Relaxed crystal structures

CaTi2SnO6 (Pmc21), relaxed in r2SCAN:
{"group": "Pmc2_1", "cell": {"a": 7.703, "b": 5.516, "c": 5.622}, "sites": [["Ca", "2a", 0, 0.7484, 0.015], ["Sn", "2b", 0.5, 0.7175, -0.0115], ["Ti", "4c", 0.2412, 0.2464, 0.0354], ["O", "2a", 0, 0.315, 0.0884], ["O", "2b", 0.5, 0.2407, 0.0982], ["O", "4c", 0.205, 0.9731, 0.2981], ["O", "4c", 0.2622, 0.4675, 0.362]]}

CaB2O6 (Immm), relaxed in r2SCAN:
{"group": "Immm", "cell": {"a": 8.395, "b": 7.311, "c": 3.613}, "sites": [["Ca", "2a", 0, 0, 0], ["B", "4f", 0.1694, 0.5, 0], ["O", "4f", 0.3251, 0.5, 0], ["O", "8n", 0.088, 0.3336, 0]]}
